Relaxed surfaces of Cu2MgSiS4 (Pmn21)

Miller indices refer to the conventional cell with roughly a = 7.6 Å, b = 6.4 Å, c = 6.2 Å. A slab's termination, or an adsorbate's site, needn't be the most stable one. Unless it was free, the lattice is the bulk crystal's, which may come from another functional.

A (010) slab with H added as an adsorbate (8 Cu, 1 H, 4 Mg, 16 S and 4 Si atoms, net moment 1 μB), relaxed in r2SCAN with the first 16 atoms held:
33
Lattice="6.17 0 0 0 7.5434 0 0 0 25.0551" pbc="T T F"
S 0.78 1.729 5.84
S 0.78 5.814 5.84
Cu 2.886 1.86 6.51
Cu 2.886 5.683 6.51
S 4.089 0 6.743
Si 0.094 0 6.873
Mg 0.155 3.772 7.048
S 3.828 3.772 7.199
S 0.691 0 8.951
Mg 3.167 0 9.044
Si 3.159 3.772 9.249
S 1.021 3.772 9.334
Cu 0.029 1.859 10.132
Cu 0.029 5.685 10.132
S 3.919 2.039 10.247
S 3.919 5.504 10.247
S 0.836 1.73 12.309
S 0.841 5.816 12.3
Cu 3.118 1.911 12.428
Cu 3.122 5.636 12.425
S 4.108 0.003 13.237
Si 0.076 7.542 13.307
Mg 0.086 3.776 13.49
S 3.786 3.772 13.602
S 0.746 7.529 15.352
Mg 3.235 0.002 15.532
Si 3.199 3.774 15.683
S 1.023 3.75 15.776
Cu 5.997 5.602 16.037
Cu 6.119 1.844 16.477
S 3.88 2.049 16.719
S 3.887 5.498 16.714
H 0.568 1.471 17.815

A (010) slab (8 Cu, 4 Mg, 16 S and 4 Si atoms), relaxed in HSE06+D4 with the first 16 atoms held:
32
Lattice="6.17 0 0 0 7.5434 0 0 0 25.0551" pbc="T T F"
S 0.78 1.729 5.84
S 0.78 5.814 5.84
Cu 2.886 1.86 6.51
Cu 2.886 5.683 6.51
S 4.089 0 6.743
Si 0.094 0 6.873
Mg 0.155 3.772 7.048
S 3.828 3.772 7.199
S 0.691 0 8.951
Mg 3.167 0 9.044
Si 3.159 3.772 9.249
S 1.021 3.772 9.334
Cu 0.029 1.859 10.132
Cu 0.029 5.685 10.132
S 3.919 2.039 10.247
S 3.919 5.504 10.247
S 0.828 1.729 12.315
S 0.828 5.815 12.315
Cu 3.116 1.908 12.426
Cu 3.116 5.635 12.426
S 4.129 0 13.221
Si 0.082 0 13.298
Mg 0.087 3.772 13.475
S 3.801 3.772 13.59
S 0.762 0 15.325
Mg 3.238 0 15.477
Si 3.18 3.772 15.64
S 1.022 3.772 15.746
Cu 5.976 1.911 16.036
Cu 5.976 5.633 16.036
S 3.843 2.044 16.672
S 3.843 5.499 16.672

A (010) slab with H added as an adsorbate (8 Cu, 1 H, 4 Mg, 16 S and 4 Si atoms, net moment 1 μB), relaxed in HSE06+D4 with the first 16 atoms held:
33
Lattice="6.17 0 0 0 7.5434 0 0 0 25.0551" pbc="T T F"
S 0.78 1.729 5.84
S 0.78 5.814 5.84
Cu 2.886 1.86 6.51
Cu 2.886 5.683 6.51
S 4.089 0 6.743
Si 0.094 0 6.873
Mg 0.155 3.772 7.048
S 3.828 3.772 7.199
S 0.691 0 8.951
Mg 3.167 0 9.044
Si 3.159 3.772 9.249
S 1.021 3.772 9.334
Cu 0.029 1.859 10.132
Cu 0.029 5.685 10.132
S 3.919 2.039 10.247
S 3.919 5.504 10.247
S 0.83 1.725 12.313
S 0.832 5.82 12.311
Cu 3.118 1.907 12.427
Cu 3.121 5.638 12.429
S 4.127 0.003 13.238
Si 0.08 0.002 13.299
Mg 0.087 3.771 13.452
S 3.809 3.77 13.59
S 0.762 7.531 15.323
Mg 3.232 7.536 15.501
Si 3.194 3.772 15.642
S 1.033 3.747 15.707
Cu 5.993 5.605 16.037
Cu 6.098 1.849 16.441
S 3.841 2.045 16.683
S 3.857 5.491 16.678
H 0.468 1.416 17.797

A (101) slab (24 Cu, 12 Mg, 48 S and 12 Si atoms), relaxed in r2SCAN with the first 36 atoms held:
96
Lattice="9.7454 0 0 0 12.8117 0 0 0 28.6478" pbc="T T F"
Mg 7.754 2.203 11.936
Mg 2.882 4.203 11.936
Mg 7.754 8.609 11.936
Mg 2.882 10.609 11.936
S 2.293 1.952 12.656
S 7.165 4.454 12.656
S 2.293 8.358 12.656
S 7.165 10.86 12.656
Cu 4.394 1.131 13.091
Cu 9.267 5.274 13.091
Cu 4.394 7.537 13.091
Cu 9.267 11.68 13.091
S 8.869 1.038 13.809
S 3.996 5.368 13.809
S 8.869 7.444 13.809
S 3.996 11.773 13.809
Si 0.937 2.062 14.313
Si 5.81 4.343 14.313
Si 0.937 8.468 14.313
Si 5.81 10.749 14.313
S 5.408 2.298 14.805
S 0.535 4.108 14.805
S 5.408 8.704 14.805
S 0.535 10.514 14.805
Cu 7.289 1.131 15.458
Cu 2.416 5.274 15.458
Cu 7.289 7.537 15.458
Cu 2.416 11.68 15.458
S 1.791 1.038 15.991
S 6.664 5.368 15.991
S 1.791 7.444 15.991
S 6.664 11.773 15.991
Mg 3.848 2.203 16.712
Mg 8.721 4.203 16.712
Mg 3.848 8.609 16.712
Mg 8.721 10.609 16.712
S 5.878 7.59 7.749
S 1.006 11.628 7.749
S 6.133 2.44 7.801
S 1.26 3.966 7.801
Mg 1.059 1.41 8.103
Mg 5.932 4.996 8.103
Cu 7.761 1.202 8.824
Cu 2.888 5.204 8.824
Cu 7.819 7.827 8.774
Cu 2.946 11.391 8.774
S 2.768 7.423 8.925
S 7.64 11.794 8.925
S 3.208 0.936 9.082
S 8.08 5.47 9.082
Si 4.664 8.18 9.414
Si 9.537 11.038 9.414
Si 4.906 2.138 9.498
Si 0.034 4.268 9.498
S 9.301 8.914 9.928
S 4.428 10.303 9.928
S 9.357 2.207 10.067
S 4.484 4.199 10.067
Cu 1.365 7.633 10.684
Cu 6.238 11.584 10.684
Cu 1.645 0.987 10.759
Cu 6.518 5.418 10.759
S 5.718 1.071 11.194
S 0.846 5.334 11.194
S 5.647 7.454 11.222
S 0.774 11.763 11.222
S 8.175 8.349 17.429
S 3.303 10.868 17.429
S 8.128 1.942 17.497
S 3.255 4.464 17.497
Cu 0.588 7.717 17.883
Cu 5.461 11.5 17.883
Cu 0.6 1.289 17.974
Cu 5.473 5.117 17.974
S 4.948 0.945 18.459
S 0.076 5.461 18.459
S 5.062 7.358 18.494
S 0.189 11.86 18.494
Si 6.865 8.328 19.136
Si 1.993 10.89 19.136
Si 6.749 2.017 19.168
Si 1.876 4.389 19.168
Cu 2.992 1.095 19.634
Cu 7.865 5.311 19.634
Cu 3.259 7.353 19.748
S 1.6 8.843 19.651
S 6.473 10.374 19.651
Cu 8.132 11.864 19.748
S 1.307 2.468 19.792
S 6.179 3.938 19.792
Mg 0.311 6.942 20.515
Mg 5.183 12.276 20.515
S 7.649 7.292 20.815
S 2.776 11.926 20.815
S 7.254 0.811 20.858
S 2.381 5.595 20.858

A (012) slab (16 Cu, 8 Mg, 32 S and 8 Si atoms), relaxed in r2SCAN with the first 24 atoms held:
64
Lattice="7.5434 0 0 0 14.22 0 0 0 25.0018" pbc="T T F"
Cu 1.87 1.018 10.614
Cu 5.674 1.018 10.614
S 0 2.366 10.725
S 3.772 2.188 11.153
S 2.049 8.394 11.382
S 5.495 8.394 11.382
Cu 1.902 6.089 11.596
Cu 5.642 6.089 11.596
Si 0 12.382 12.044
Mg 3.772 12.261 12.118
S 1.723 13.633 12.283
S 5.82 13.633 12.283
S 3.772 5.335 12.719
S 0 5.781 12.847
Si 3.772 3.217 13.034
Mg 0 3.349 12.986
Cu 1.87 9.466 13.393
Cu 5.674 9.466 13.393
S 0 10.814 13.504
S 3.772 10.637 13.933
S 2.049 2.623 14.161
S 5.495 2.623 14.161
Cu 1.902 0.318 14.375
Cu 5.642 0.318 14.375
S 3.772 2.698 7.208
S 0 3.273 7.256
S 0 8.476 7.695
Si 3.772 0.959 8.18
Mg 0 1.222 8.313
Cu 1.603 7.153 8.329
Cu 5.94 7.153 8.329
S 3.772 7.942 8.314
S 2.021 14.07 8.502
S 5.522 14.07 8.502
Si 0 4.034 9.17
Mg 3.772 3.931 9.333
Cu 1.978 12.05 9.35
Cu 5.566 12.05 9.35
S 1.727 5.234 9.522
S 5.816 5.234 9.522
Mg 0 8.929 10.016
S 3.772 11.014 9.979
S 0 11.452 10.109
Si 3.772 8.828 10.184
Si 0 6.476 14.874
S 1.79 7.676 14.962
S 5.753 7.676 14.962
Mg 3.772 6.101 15.099
S 3.772 13.86 15.429
S 0 0.166 15.559
Si 3.772 11.761 15.824
Mg 0 11.941 15.773
Cu 1.731 9.388 16.21
Cu 5.812 9.388 16.21
Cu 1.603 3.581 16.542
Cu 5.941 3.581 16.542
S 0 5.165 16.503
Mg 3.772 1.916 16.638
S 3.772 4.49 16.808
S 2.046 11.324 17.043
S 5.498 11.324 17.043
Si 0 1.674 17.067
S 1.761 1.894 18.123
S 5.782 1.894 18.123

A (113) slab (24 Cu, 12 Mg, 48 S and 12 Si atoms), relaxed in r2SCAN with the first 35 atoms held:
96
Lattice="9.8964 0 0 2.543 15.8948 0 0 0 25.4729" pbc="T T F"
S 10.526 10.017 10.6
Cu 4.701 15.573 10.731
Mg 5.572 7.268 10.951
S 7.029 9.211 11.142
S 7.911 0.61 11.215
Si 11.104 14.464 11.252
Cu 1.964 6.036 11.401
S 3.257 7.961 11.466
Cu 7.6 13.304 11.687
Si 8.356 4.914 11.927
S 9.68 6.598 11.907
S 6.681 15.4 11.882
S 3.184 14.449 12.081
Mg 3.992 12.121 12.254
Cu 4.864 3.767 12.356
S 9.78 13.274 12.443
S 6.38 5.517 12.496
Cu 10.451 11.073 12.627
Mg 1.426 2.768 12.846
S 2.883 4.711 13.038
Si 6.958 9.964 13.148
S 6.307 12.005 13.11
Cu 7.714 1.536 13.296
S 9.007 3.461 13.362
Cu 3.453 8.804 13.582
Si 4.21 0.414 13.823
S 5.534 2.098 13.803
S 2.535 10.9 13.778
S 8.934 9.95 13.976
Mg 9.742 7.621 14.15
S 5.634 8.774 14.338
Cu 3.26 15.162 14.252
S 2.234 1.017 14.391
Cu 6.304 6.573 14.522
Mg 9.719 14.163 14.742
S 6.051 9.708 7.12
S 8.846 1.341 7.299
S 2.959 2.421 7.292
Mg 1.176 0.985 7.911
Si 6.893 8.125 8.037
S 2.376 8.635 8.016
S 8.953 7.875 8.136
S 8.024 15.671 8.132
Cu 10.28 15.585 8.167
S 5.675 6.454 8.55
Cu 3.523 6.813 8.467
S 4.651 14.557 8.541
Si 6.699 14.274 8.806
Si 2.877 3.105 9.223
Mg 9.838 5.862 9.182
Cu 3.308 12.911 9.197
S 11.107 13.725 9.224
S 2.242 5.169 9.295
Cu 6.003 10.069 9.319
Cu 6.33 4.532 9.373
Cu 8.761 1.777 9.479
S 7.183 12.396 9.545
Si 2.581 9.344 9.923
S 8.423 4.052 9.951
S 3.975 11.014 10.046
Mg 9.555 12.067 9.966
S 4.824 3.112 10.177
Mg 5.603 0.824 10.402
S 1.52 1.918 10.446
Cu 9.03 8.279 10.433
S 8.622 0.208 14.934
S 2.179 7.507 14.915
Si 2.711 5.426 15.089
S 7.355 14.76 15.159
Cu 6.153 12.682 15.299
Cu 9.169 4.223 15.56
S 8.276 6.556 15.741
S 3.991 13.499 15.672
S 4.755 5.231 15.765
Si 2.66 11.812 15.761
S 10.468 12.255 16.174
Mg 5.388 2.825 16.275
S 1.356 4.517 16.382
Cu 8.904 10.366 16.472
Cu 1.797 8.756 16.712
Mg 5.589 9.952 16.666
Mg 4.849 15.798 16.75
S 7.758 3.036 16.893
Si 8.515 1.052 16.987
S 7.151 11.665 16.981
Cu 7.88 15.852 17.049
Cu 2.021 2.581 17.094
Cu 5.42 6.71 17.128
Si 8.186 8.159 17.145
S 3.253 10.421 17.218
Cu 10.227 13.894 17.508
S 3.925 1.554 17.725
S 0.514 1.046 17.903
S 9.913 8.923 17.983
S 6.421 8.182 18.3
S 9.756 15.816 18.27

A (001) slab (8 Cu, 4 Mg, 16 S and 4 Si atoms), relaxed in r2SCAN with the first 12 atoms held:
32
Lattice="6.4058 0 0 0 7.5434 0 0 0 26.4736" pbc="T T F"
Cu 1.131 1.902 12.336
Cu 1.131 5.642 12.336
Mg 4.203 0 12.4
Si 4.343 3.772 12.386
S 2.298 3.772 13.021
S 5.368 2.049 13.144
S 5.368 5.495 13.144
S 1.952 0 13.33
Cu 5.274 1.87 15.421
Cu 5.274 5.674 15.421
Si 2.062 0 15.471
Mg 2.203 3.772 15.485
S 2.06 0 7.053
Si 2.121 0 9.017
Mg 2.172 3.772 9.532
Cu 5.383 1.766 9.813
Cu 5.383 5.777 9.813
S 4.111 0 9.952
S 1.152 1.699 10.049
S 1.152 5.845 10.049
S 4.476 3.772 10.224
S 4.118 0 16.057
S 1.034 1.718 16.227
S 1.034 5.826 16.227
S 4.442 3.772 16.423
Mg 4.749 0 18.388
Cu 1.018 2.42 18.379
Cu 1.018 5.123 18.379
Si 4.368 3.772 18.599
S 5.415 2.071 19.392
S 2.412 3.772 19.426
S 5.415 5.472 19.392
